Relaxed structures from a DFT study of Al on Ti's site in a stack of monoclinic HfO2(001) between Ti3AlC(001) electrodes

They can include metastable forms and reference structures, such as a clean host or a free molecule. Learned potentials proposed many of the starting structures, and made any amorphous part.

A periodic cell (Al25C16Hf60O120Ti55, net moment 0.9 μB), relaxed in r2SCAN:
276
Lattice="11.465 0 0 0.1213 11.555 0 -0.1703 -0.0264 27.0617" pbc="T T T"
Al 5.281 0.015 0.02
Al 11.016 0.019 0.048
Ti 5.636 3.097 0.01
Ti 2.608 6.054 0.039
Al 8.389 8.823 0.02
Al 8.301 3.074 0.24
Al 5.458 5.774 0.212
Al 2.563 8.794 0.177
Ti 1.088 1.56 1.831
Ti 3.922 1.559 1.869
Ti 1.128 4.404 1.892
Ti 9.736 7.301 1.936
Ti 6.892 10.2 1.851
C 2.478 0.103 1.97
C 8.222 0.087 2.048
Ti 6.771 1.504 2.034
Ti 3.943 4.388 2.033
Ti 1.091 7.264 2.049
Ti 6.922 7.346 1.991
C 5.449 8.746 2.001
C 11.185 8.754 2.015
Ti 4.056 10.222 2.025
Ti 9.735 10.18 1.968
Ti 9.688 1.518 2.059
C 5.393 2.979 2.1
C 11.124 2.977 2.054
Ti 9.751 4.461 2.149
C 2.556 5.863 2.104
C 8.298 5.868 2.077
Ti 4.022 7.286 2.133
Ti 1.144 10.218 2.061
Ti 6.847 4.433 2.237
Al 5.36 0.081 4.128
Al 11.086 0.091 4.102
Ti 2.529 0.189 4.078
Al 2.523 2.964 4.139
Al 2.584 8.748 4.117
Ti 11.098 8.695 4.104
Ti 5.557 8.822 4.112
Al 8.325 8.754 4.141
Ti 8.282 11.546 4.131
Ti 5.3 2.887 4.186
Al 8.273 2.946 4.178
Ti 11.24 2.995 4.154
Ti 2.487 5.753 4.178
Al 5.429 5.873 4.181
Al 11.164 5.864 4.171
Ti 8.351 5.968 4.215
Ti 1.135 10.192 6.107
C 2.489 0.081 6.178
C 8.235 0.06 6.224
Ti 9.698 1.486 6.173
Ti 6.859 4.407 6.2
Ti 9.76 4.461 6.248
Ti 4.012 7.31 6.158
C 11.185 8.724 6.189
C 5.463 8.756 6.197
Ti 4.084 10.245 6.196
Ti 6.755 1.444 6.298
Ti 1.094 1.541 6.301
C 5.413 2.955 6.285
C 11.121 2.967 6.261
Ti 3.954 4.384 6.276
C 2.567 5.861 6.286
Ti 1.083 7.24 6.303
Ti 6.927 7.349 6.324
Ti 9.735 10.135 6.29
Ti 3.928 1.529 6.374
Ti 1.138 4.386 6.436
C 8.286 5.864 6.386
Ti 6.923 10.167 6.431
Ti 9.712 7.331 6.46
Al 2.607 8.854 8.032
Al 8.307 2.926 8.063
Al 5.426 5.839 8.12
Al 11.17 11.511 8.199
Ti 8.24 0.236 8.348
Al 2.605 3.027 8.302
Al 11.119 5.8 8.252
Ti 5.373 8.578 8.279
Al 11.3 8.777 8.251
Ti 2.426 11.536 8.293
Al 5.296 0.04 8.35
Ti 11.113 2.711 8.393
Ti 5.371 3.166 8.356
Ti 2.701 6.12 8.429
Ti 8.309 5.505 8.554
Al 8.471 8.925 8.569
O 3.577 3.192 9.918
O 10.292 5.887 9.931
O 2.467 0.724 10.03
O 5.78 8.273 10.144
O 11.373 8.626 10.059
O 7.972 0.871 10.206
O 0.247 2.429 10.345
O 5.245 11.49 10.286
O 2.569 6.727 10.438
O 7.561 4.791 10.493
Hf 6.417 6.42 10.894
Hf 1.845 8.537 10.858
Hf 10.9 4.174 10.958
Hf 4.034 1.552 11.05
Hf 7.762 2.787 11.123
Hf 8.862 10.84 11.085
Hf 0.815 0.685 11.226
Hf 3.181 4.939 11.209
Hf 10.09 7.506 11.214
Hf 5.427 9.787 11.372
O 5.805 2.514 11.498
O 10.377 0.135 11.731
O 1.203 4.71 11.687
O 8.112 7.182 11.687
O 3.492 9.4 11.69
O 9.605 3.111 12.147
O 5.073 5.384 12.085
O 7.318 10.067 12.239
O 0.503 7.653 12.321
O 2.706 0.792 12.447
O 1.236 10.192 12.454
O 3.523 3.19 12.555
O 10.371 5.612 12.561
O 8.08 0.964 12.674
O 5.831 7.866 12.65
O 9.684 8.851 12.816
O 0.456 1.699 13.045
O 7.372 3.868 13.049
O 2.839 6.106 13.099
O 5.077 10.889 13.137
Hf 5.406 3.565 13.443
Hf 9.941 1.256 13.516
Hf 0.826 5.866 13.507
Hf 7.706 8.202 13.486
Hf 3.06 10.484 13.52
Hf 9.07 4.58 13.87
Hf 4.511 6.868 13.908
Hf 11.45 9.205 13.855
Hf 6.885 11.53 13.924
Hf 2.206 2.255 13.975
O 5.791 1.754 14.254
O 1.275 4.049 14.317
O 8.225 6.42 14.299
O 3.577 8.655 14.292
O 10.571 11.028 14.333
O 9.982 2.909 14.841
O 5.441 5.179 14.823
O 0.892 7.504 14.892
O 7.78 9.826 14.863
O 3.085 0.535 14.971
O 8.465 0.815 15.204
O 3.882 3.133 15.172
O 10.802 5.451 15.166
O 6.253 7.758 15.2
O 1.638 10.056 15.153
O 10.319 8.827 15.63
O 8.05 4.279 15.712
O 1.126 1.931 15.773
O 3.543 6.586 15.795
O 5.886 11.228 15.792
Hf 4.768 1.44 16.13
Hf 0.214 3.765 16.122
Hf 7.136 6.08 16.128
Hf 2.563 8.364 16.135
Hf 9.469 10.677 16.115
Hf 8.523 2.466 16.52
Hf 3.962 4.745 16.543
Hf 10.867 7.077 16.529
Hf 6.305 9.386 16.549
Hf 1.624 0.121 16.577
O 6.513 2.18 16.892
O 1.956 4.482 16.902
O 4.295 9.117 16.905
O 8.867 6.726 16.967
O 11.206 11.32 16.95
O 10.405 2.723 17.468
O 5.859 5.045 17.504
O 1.295 7.337 17.514
O 8.203 9.655 17.513
O 3.527 0.407 17.55
O 8.813 0.57 17.78
O 4.241 2.867 17.773
O 11.158 5.196 17.794
O 6.604 7.504 17.81
O 2.041 9.798 17.823
O 8.15 3.513 18.348
O 10.5 8.146 18.341
O 1.253 1.122 18.402
O 3.606 5.71 18.433
O 5.937 10.357 18.417
Hf 10.702 0.84 18.738
Hf 6.147 3.165 18.727
Hf 1.594 5.459 18.757
Hf 8.496 7.794 18.775
Hf 3.939 10.084 18.781
Hf 2.999 1.825 19.18
Hf 9.874 4.191 19.152
Hf 5.341 6.479 19.188
Hf 0.763 8.769 19.191
Hf 7.681 11.095 19.17
O 6.627 1.353 19.531
O 1.996 3.594 19.503
O 4.346 8.246 19.544
O 11.354 10.601 19.616
O 9.054 6.045 19.674
O 10.758 2.51 20.038
O 1.661 7.093 20.125
O 3.892 0.146 20.151
O 6.269 4.786 20.16
O 8.574 9.419 20.153
O 4.683 2.747 20.348
O 9.249 0.415 20.368
O 0.132 5.035 20.445
O 7.015 7.362 20.417
O 2.457 9.651 20.535
O 8.783 3.857 20.948
O 11.136 8.42 21.002
O 6.637 10.81 21.007
O 1.956 1.49 21.072
O 4.356 6.181 21.059
Hf 5.527 1.017 21.335
Hf 0.995 3.313 21.337
Hf 7.917 5.665 21.434
Hf 3.396 7.952 21.433
Hf 10.288 10.296 21.398
Hf 9.235 2.054 21.716
Hf 4.85 4.332 21.794
Hf 0.226 6.648 21.814
Hf 7.1 9.004 21.827
Hf 2.466 11.235 21.917
O 2.796 3.956 22.111
O 7.277 1.638 22.228
O 5.088 8.737 22.212
O 0.51 10.903 22.377
O 11.128 2.283 22.509
O 9.728 5.97 22.499
O 2.097 6.861 22.667
O 4.239 0.035 22.786
O 6.678 4.644 22.83
O 9.061 9.228 22.76
O 9.556 0.232 22.942
O 5.027 2.459 22.896
O 7.423 7.2 22.974
O 0.531 4.728 23.136
O 2.841 9.338 23.294
O 8.854 3.148 23.576
O 11.32 7.77 23.606
O 4.429 5.315 23.67
O 6.777 10.083 23.675
O 1.936 0.719 23.863
Hf 2.478 4.872 23.924
Hf -0.07 0.85 23.967
Hf 9.309 7.383 24.045
Hf 6.973 2.534 24.085
Hf 4.799 9.781 24.114
Hf 3.774 1.58 24.327
Hf 10.298 4.303 24.292
Hf 6.141 6.169 24.427
Hf 8.645 10.672 24.375
Hf 1.613 8.137 24.493
O 5.341 7.977 24.877
O 7.627 0.814 24.971
O 2.657 3.205 25.026
O 8.19 5.952 25.007
O 11.127 2.601 25.057
O 2.248 6.391 25.177
O 5.358 2.359 25.314
O 10.571 11.233 25.31
O 9.031 8.853 25.413
O 4.294 11.445 25.42
Ti 5.185 8.478 26.915
Ti 2.544 11.417 26.935
Ti 7.922 0.353 27.001
Al 2.421 3.017 26.954
Ti 10.88 3.01 26.968
Ti 8.012 5.66 26.977
Al 10.905 5.8 26.967
Ti 11.049 8.702 26.98

A periodic cell (Al25C16Hf60O120Ti55, net moment 0.7 μB), relaxed in r2SCAN:
276
Lattice="11.465 0 0 0.1213 11.555 0 -0.1703 -0.0264 27.0617" pbc="T T T"
Al 5.312 0.018 0.013
Al 11.049 0.021 0.049
Ti 5.67 3.105 0.006
Ti 2.643 6.067 0.04
Al 8.426 8.829 0.024
Al 8.334 3.079 0.243
Al 5.498 5.781 0.213
Al 2.601 8.798 0.183
Ti 1.128 1.573 1.825
Ti 6.925 10.214 1.849
Ti 3.965 1.56 1.865
Ti 1.159 4.419 1.895
Ti 9.782 7.308 1.947
C 2.514 0.112 1.969
C 8.259 0.095 2.045
Ti 6.814 1.517 2.037
Ti 3.973 4.388 2.024
Ti 6.97 7.363 1.981
C 5.488 8.755 2.005
C 11.224 8.764 2.049
Ti 4.088 10.224 2.03
Ti 9.768 10.181 1.97
Ti 9.732 1.518 2.065
C 5.431 2.987 2.095
C 11.161 2.984 2.055
C 2.595 5.871 2.102
C 8.337 5.877 2.068
Ti 1.139 7.282 2.076
Ti 4.07 7.287 2.139
Ti 1.178 10.232 2.069
Ti 6.88 4.448 2.235
Ti 9.784 4.465 2.158
Al 5.4 0.087 4.125
Al 11.128 0.095 4.108
Ti 2.569 0.205 4.079
Al 2.56 2.97 4.136
Ti 11.133 8.713 4.146
Al 2.63 8.762 4.123
Ti 5.616 8.83 4.117
Al 8.373 8.766 4.149
Ti 8.324 11.543 4.128
Ti 5.328 2.894 4.178
Al 8.31 2.956 4.172
Ti 11.288 3 4.155
Ti 2.535 5.749 4.174
Al 5.472 5.882 4.172
Al 11.204 5.871 4.173
Ti 8.386 5.995 4.206
Ti 4.079 7.306 6.14
Ti 1.172 10.206 6.117
C 2.532 0.09 6.177
C 8.284 0.069 6.206
Ti 9.749 1.493 6.155
Ti 6.881 4.435 6.179
Ti 9.797 4.463 6.232
C 5.515 8.767 6.199
Ti 4.124 10.246 6.193
Ti 6.803 1.467 6.279
Ti 1.143 1.558 6.311
C 5.452 2.967 6.274
C 11.166 2.98 6.264
Ti 3.974 4.373 6.272
C 2.615 5.87 6.283
Ti 1.156 7.269 6.254
Ti 6.999 7.382 6.35
C 11.24 8.729 6.279
Ti 9.776 10.132 6.328
Ti 3.983 1.521 6.374
Ti 1.16 4.42 6.449
C 8.331 5.869 6.368
Ti 9.783 7.315 6.473
Ti 6.953 10.201 6.476
Al 8.353 2.969 8.028
Al 2.687 8.849 8.018
Al 5.461 5.847 8.101
Al 11.182 11.498 8.208
Ti 8.265 0.331 8.31
Al 2.636 3.03 8.291
Ti 5.423 3.174 8.337
Al 11.144 5.832 8.296
Ti 5.431 8.575 8.289
Ti 2.452 11.514 8.286
Al 5.328 0.057 8.366
Ti 11.139 2.699 8.396
Ti 2.739 6.131 8.42
Al 11.486 8.759 8.398
Al 8.531 8.887 8.445
Ti 8.358 5.515 8.529
O 3.542 3.179 9.928
O 10.193 5.864 9.937
O 2.455 0.66 10.045
O 5.92 8.328 10.139
O 7.913 0.948 10.163
O 9.021 9.048 10.239
O 5.259 11.478 10.301
O 0.241 2.417 10.357
O 2.656 6.721 10.421
O 7.497 4.773 10.459
Hf 1.864 8.495 10.811
Hf 10.873 4.162 10.949
Hf 6.381 6.413 10.886
Hf 4.016 1.537 11.04
Hf 7.732 2.821 11.118
Hf 8.791 10.922 11.065
Hf 0.792 0.653 11.226
Hf 3.168 4.916 11.204
Hf 10.018 7.529 11.177
Hf 5.403 9.774 11.397
O 5.778 2.513 11.503
O 10.341 0.114 11.732
O 1.182 4.727 11.651
O 8.081 7.079 11.724
O 3.463 9.405 11.667
O 9.581 3.099 12.142
O 5.05 5.372 12.089
O 0.452 7.678 12.128
O 7.305 10.062 12.271
O 2.69 0.792 12.449
O 1.214 10.199 12.469
O 3.5 3.186 12.557
O 10.361 5.59 12.564
O 5.79 7.858 12.633
O 8.058 0.94 12.659
O 9.668 8.69 12.94
O 0.43 1.677 13.044
O 7.353 3.865 13.048
O 2.805 6.117 13.074
O 5.052 10.879 13.151
Hf 5.385 3.553 13.444
Hf 9.913 1.255 13.514
Hf 0.796 5.86 13.471
Hf 7.677 8.173 13.496
Hf 3.03 10.484 13.523
Hf 11.417 9.214 13.843
Hf 9.053 4.581 13.872
Hf 4.479 6.855 13.899
Hf 6.867 11.512 13.933
Hf 2.182 2.253 13.968
O 5.775 1.743 14.255
O 1.244 4.058 14.293
O 8.195 6.4 14.322
O 3.555 8.651 14.278
O 10.53 11.016 14.323
O 9.963 2.905 14.836
O 5.415 5.172 14.823
O 0.857 7.513 14.811
O 7.762 9.807 14.88
O 3.063 0.535 14.97
O 8.442 0.814 15.198
O 3.86 3.126 15.169
O 10.781 5.453 15.165
O 6.224 7.747 15.196
O 1.624 10.058 15.159
O 8.029 4.271 15.717
O 10.343 8.854 15.676
O 1.11 1.938 15.767
O 3.506 6.578 15.778
O 5.866 11.219 15.797
Hf 4.749 1.436 16.129
Hf 0.192 3.769 16.116
Hf 7.114 6.071 16.133
Hf 2.545 8.366 16.122
Hf 9.448 10.675 16.124
Hf 8.502 2.461 16.52
Hf 3.942 4.742 16.537
Hf 10.841 7.078 16.518
Hf 1.607 0.125 16.577
Hf 6.286 9.376 16.552
O 6.494 2.174 16.893
O 1.936 4.477 16.895
O 4.272 9.107 16.902
O 11.188 11.34 16.941
O 8.847 6.731 16.965
O 10.387 2.724 17.463
O 5.837 5.038 17.505
O 1.271 7.336 17.481
O 8.186 9.652 17.52
O 3.511 0.405 17.55
O 8.794 0.568 17.779
O 4.223 2.866 17.77
O 11.141 5.194 17.792
O 6.584 7.5 17.809
O 2.023 9.799 17.822
O 1.238 1.125 18.402
O 8.133 3.507 18.35
O 3.586 5.718 18.422
O 10.485 8.127 18.353
O 5.919 10.351 18.416
Hf 10.686 0.844 18.736
Hf 6.129 3.163 18.727
Hf 1.576 5.457 18.749
Hf 8.479 7.793 18.778
Hf 3.919 10.083 18.782
Hf 2.984 1.826 19.18
Hf 9.857 4.19 19.15
Hf 5.322 6.476 19.188
Hf 0.744 8.768 19.183
Hf 7.663 11.092 19.171
O 6.609 1.35 19.529
O 1.984 3.599 19.502
O 4.333 8.246 19.544
O 11.338 10.601 19.608
O 9.034 6.04 19.669
O 10.745 2.511 20.034
O 1.646 7.094 20.11
O 3.878 0.146 20.15
O 6.254 4.785 20.159
O 8.561 9.418 20.154
O 4.668 2.748 20.348
O 9.236 0.416 20.365
O 0.119 5.037 20.443
O 7.002 7.361 20.419
O 2.445 9.653 20.537
O 8.773 3.859 20.949
O 11.13 8.426 21.003
O 6.621 10.808 21.005
O 1.948 1.495 21.072
O 4.338 6.18 21.054
Hf 5.515 1.017 21.335
Hf 0.984 3.318 21.338
Hf 7.909 5.666 21.434
Hf 3.385 7.955 21.433
Hf 10.282 10.3 21.397
Hf 9.229 2.055 21.714
Hf 4.84 4.334 21.795
Hf 0.218 6.651 21.81
Hf 7.089 9.004 21.827
Hf 2.457 11.24 21.918
O 2.785 3.961 22.113
O 7.269 1.638 22.223
O 5.077 8.734 22.215
O 0.502 10.908 22.378
O 11.124 2.276 22.501
O 9.722 5.984 22.488
O 2.087 6.861 22.662
O 4.23 0.035 22.786
O 6.672 4.643 22.828
O 9.052 9.233 22.755
O 9.549 0.235 22.94
O 5.018 2.461 22.895
O 7.417 7.202 22.979
O 0.513 4.734 23.144
O 2.834 9.339 23.297
O 8.851 3.148 23.573
O 11.316 7.778 23.604
O 4.427 5.32 23.671
O 6.766 10.092 23.67
O 1.931 0.727 23.865
Hf 2.467 4.878 23.924
Hf -0.078 0.862 23.971
Hf 9.311 7.399 24.037
Hf 6.969 2.537 24.079
Hf 4.792 9.776 24.118
Hf 3.771 1.582 24.329
Hf 10.269 4.327 24.31
Hf 6.148 6.161 24.428
Hf 8.632 10.679 24.369
Hf 1.609 8.141 24.501
O 5.357 7.975 24.877
O 7.624 0.822 24.971
O 2.662 3.213 25.026
O 8.235 5.916 24.98
O 11.119 2.622 25.052
O 2.264 6.4 25.177
O 5.359 2.365 25.312
O 10.549 11.258 25.318
O 9.004 8.859 25.398
O 4.301 11.449 25.421
Ti 5.218 8.483 26.915
Ti 2.573 11.418 26.934
Ti 7.959 0.363 26.998
Al 2.448 3.025 26.953
Ti 10.906 3.023 26.968
Ti 8.059 5.66 26.968
Al 10.945 5.814 26.981
Ti 11.101 8.703 27.008

A periodic cell (Al25C16Hf60O120Ti55, net moment 0.4 μB), relaxed in r2SCAN:
276
Lattice="11.465 0 0 0.1213 11.555 0 -0.1703 -0.0264 27.0617" pbc="T T T"
Al 5.247 0.017 0.03
Ti 5.606 3.097 0.016
Al 8.369 8.823 0.021
Al 10.987 0.011 0.059
Ti 2.577 6.053 0.05
Al 8.274 3.077 0.247
Al 5.418 5.776 0.221
Al 2.528 8.788 0.192
Ti 6.867 10.185 1.847
Ti 1.04 1.539 1.852
Ti 3.871 1.569 1.878
Ti 1.111 4.38 1.898
Ti 9.69 7.31 1.94
C 2.443 0.099 2.001
C 8.187 0.083 2.049
Ti 6.72 1.487 2.032
Ti 3.918 4.394 2.045
Ti 6.878 7.337 2.004
C 5.411 8.744 2.009
C 11.15 8.749 2.046
Ti 4.031 10.232 2.037
Ti 9.713 10.185 1.986
Ti 9.641 1.525 2.079
C 5.357 2.976 2.104
C 11.09 2.97 2.069
C 2.519 5.858 2.117
C 8.263 5.865 2.092
Ti 1.039 7.243 2.065
Ti 1.122 10.199 2.081
Ti 6.822 4.42 2.249
Ti 9.734 4.472 2.151
Ti 3.971 7.297 2.162
Al 5.312 0.086 4.13
Al 11.052 0.081 4.114
Ti 2.496 0.189 4.12
Ti 11.046 8.668 4.144
Al 2.539 8.754 4.131
Ti 5.526 8.845 4.116
Al 8.285 8.752 4.142
Ti 8.222 11.535 4.13
Ti 5.251 2.879 4.187
Al 2.485 2.953 4.156
Al 8.234 2.951 4.169
Ti 11.216 3.008 4.168
Ti 2.438 5.718 4.191
Al 5.395 5.867 4.174
Al 11.128 5.851 4.169
Ti 8.34 5.979 4.223
Ti 9.617 1.518 6.134
Ti 3.961 7.319 6.101
Ti 1.108 10.165 6.143
C 8.188 0.059 6.221
Ti 6.845 4.394 6.162
C 5.42 8.761 6.198
Ti 4.08 10.294 6.222
C 2.439 0.071 6.253
Ti 6.681 1.418 6.28
Ti 1.019 1.504 6.3
C 5.377 2.957 6.29
C 11.082 2.966 6.269
Ti 3.944 4.4 6.296
Ti 9.763 4.497 6.27
C 2.53 5.835 6.295
Ti 1.016 7.183 6.273
Ti 6.878 7.346 6.292
C 11.149 8.71 6.269
Ti 9.695 10.131 6.261
Ti 3.847 1.577 6.411
C 8.247 5.868 6.393
Ti 9.635 7.365 6.522
Ti 6.909 10.139 6.465
Ti 1.154 4.314 6.566
Al 2.582 8.806 7.916
Al 8.225 2.93 8.018
Al 5.424 5.883 8.076
Al 11.073 11.519 8.078
Al 5.255 0.076 8.348
Ti 8.206 0.265 8.345
Al 11.093 5.823 8.285
Ti 5.312 8.571 8.279
Ti 10.966 2.666 8.386
Ti 5.342 3.246 8.37
Ti 2.672 6.222 8.395
Al 11.307 8.744 8.379
Ti 2.402 11.496 8.392
Al 2.564 2.858 8.499
Ti 8.293 5.482 8.56
Al 8.531 9 8.632
O 2.369 1.488 9.821
O 3.864 3.438 9.919
O 10.241 5.855 9.955
O 5.793 8.297 10.127
O 1.705 10.635 10.127
O 7.985 0.878 10.205
O 0.027 2.415 10.294
O 5.087 11.478 10.263
O 2.605 6.721 10.354
O 7.51 4.758 10.487
Hf 1.859 8.69 10.807
Hf 6.447 6.447 10.873
Hf 4.066 1.651 10.996
Hf 10.904 4.196 10.978
Hf 10.049 7.637 11.015
Hf 0.872 0.689 11.137
Hf 7.777 2.78 11.135
Hf 8.919 10.828 11.059
Hf 3.225 5.029 11.247
Hf 5.447 9.8 11.38
O 5.841 2.458 11.583
O 8.153 7.189 11.636
O 10.454 0.121 11.69
O 1.249 4.678 11.653
O 3.556 9.287 11.748
O 5.112 5.41 12.098
O 0.47 7.701 12.056
O 9.606 3.116 12.16
O 7.353 10.075 12.21
O 2.752 0.749 12.309
O 3.54 3.203 12.542
O 10.433 5.549 12.6
O 5.887 7.868 12.64
O 1.295 10.139 12.599
O 8.141 0.951 12.675
O 9.701 8.824 12.79
O 0.51 1.701 13.005
O 7.39 3.87 13.059
O 2.86 6.146 13.059
O 5.121 10.886 13.137
Hf 9.997 1.251 13.492
Hf 5.435 3.553 13.458
Hf 0.836 5.862 13.465
Hf 7.758 8.197 13.467
Hf 3.098 10.469 13.536
Hf 11.44 9.2 13.822
Hf 2.224 2.256 13.929
Hf 9.1 4.567 13.873
Hf 4.554 6.883 13.903
Hf 6.926 11.527 13.914
O 5.839 1.753 14.277
O 1.312 4.071 14.3
O 8.248 6.414 14.285
O 3.64 8.665 14.326
O 10.593 11.022 14.326
O 10.018 2.894 14.833
O 5.468 5.187 14.824
O 0.893 7.514 14.789
O 7.808 9.818 14.848
O 3.103 0.556 14.918
O 8.492 0.809 15.207
O 3.914 3.134 15.16
O 10.832 5.447 15.177
O 6.273 7.751 15.198
O 1.688 10.049 15.205
O 10.34 8.828 15.636
O 1.151 1.933 15.741
O 8.078 4.272 15.719
O 3.538 6.569 15.763
O 5.901 11.215 15.782
Hf 4.793 1.438 16.121
Hf 0.238 3.763 16.114
Hf 7.154 6.072 16.122
Hf 2.59 8.367 16.136
Hf 9.489 10.675 16.115
Hf 8.546 2.456 16.517
Hf 3.979 4.746 16.532
Hf 10.874 7.076 16.511
Hf 6.321 9.381 16.542
Hf 1.64 0.127 16.561
O 6.534 2.168 16.898
O 1.977 4.466 16.904
O 4.315 9.093 16.924
O 11.225 11.326 16.947
O 8.884 6.723 16.963
O 3.539 0.402 17.528
O 10.427 2.72 17.464
O 5.874 5.039 17.499
O 1.298 7.332 17.477
O 8.216 9.652 17.507
O 8.832 0.565 17.784
O 4.259 2.861 17.768
O 11.176 5.19 17.797
O 6.622 7.496 17.807
O 2.062 9.792 17.843
O 8.168 3.504 18.35
O 10.514 8.137 18.341
O 1.268 1.129 18.393
O 3.619 5.725 18.416
O 5.952 10.36 18.41
Hf 10.72 0.838 18.738
Hf 6.164 3.162 18.724
Hf 1.607 5.456 18.749
Hf 8.51 7.789 18.773
Hf 3.953 10.08 18.784
Hf 3.012 1.826 19.169
Hf 9.889 4.188 19.151
Hf 5.354 6.478 19.184
Hf 0.772 8.768 19.183
Hf 7.692 11.093 19.167
O 6.643 1.352 19.535
O 2.016 3.599 19.506
O 4.366 8.247 19.553
O 11.365 10.598 19.616
O 9.063 6.04 19.672
O 10.773 2.506 20.042
O 3.901 0.15 20.143
O 1.67 7.093 20.112
O 6.28 4.785 20.158
O 8.586 9.417 20.151
O 4.696 2.746 20.346
O 9.26 0.413 20.371
O 0.144 5.034 20.446
O 7.027 7.36 20.416
O 2.471 9.648 20.543
O 8.793 3.854 20.95
O 11.147 8.419 21.005
O 6.644 10.806 21.005
O 1.958 1.486 21.065
O 4.36 6.174 21.052
Hf 5.537 1.016 21.332
Hf 1.008 3.313 21.335
Hf 7.923 5.661 21.434
Hf 3.406 7.949 21.433
Hf 10.291 10.29 21.396
Hf 9.239 2.052 21.715
Hf 4.859 4.329 21.791
Hf 0.23 6.648 21.814
Hf 7.108 9 21.827
Hf 2.472 11.236 21.912
O 2.809 3.943 22.116
O 7.284 1.639 22.231
O 5.095 8.732 22.218
O 0.515 10.9 22.372
O 11.126 2.305 22.528
O 9.732 5.966 22.502
O 2.101 6.863 22.665
O 4.244 0.032 22.781
O 6.681 4.644 22.834
O 9.067 9.225 22.764
O 9.561 0.229 22.944
O 5.033 2.454 22.897
O 7.426 7.195 22.968
O 0.554 4.727 23.126
O 2.845 9.338 23.3
O 8.856 3.147 23.584
O 11.322 7.76 23.62
O 4.43 5.319 23.663
O 6.782 10.079 23.678
O 1.939 0.718 23.855
Hf 2.491 4.869 23.926
Hf -0.068 0.834 23.959
Hf 6.973 2.535 24.09
Hf 9.305 7.369 24.057
Hf 4.8 9.79 24.111
Hf 3.773 1.58 24.326
Hf 10.343 4.252 24.273
Hf 6.125 6.188 24.433
Hf 8.65 10.668 24.381
Hf 1.616 8.134 24.496
O 5.326 7.988 24.886
O 7.622 0.81 24.972
O 2.65 3.201 25.03
O 11.144 2.565 25.079
O 8.128 6.024 25.056
O 2.22 6.379 25.183
O 5.352 2.368 25.314
O 10.584 11.221 25.311
O 9.037 8.852 25.42
O 4.29 11.448 25.419
Ti 5.146 8.477 26.928
Ti 7.891 0.354 27.005
Al 2.392 3.009 26.96
Ti 10.856 2.993 26.981
Ti 7.967 5.671 26.999
Al 10.867 5.783 26.965
Ti 11.022 8.695 27.001
Ti 2.505 11.416 26.962
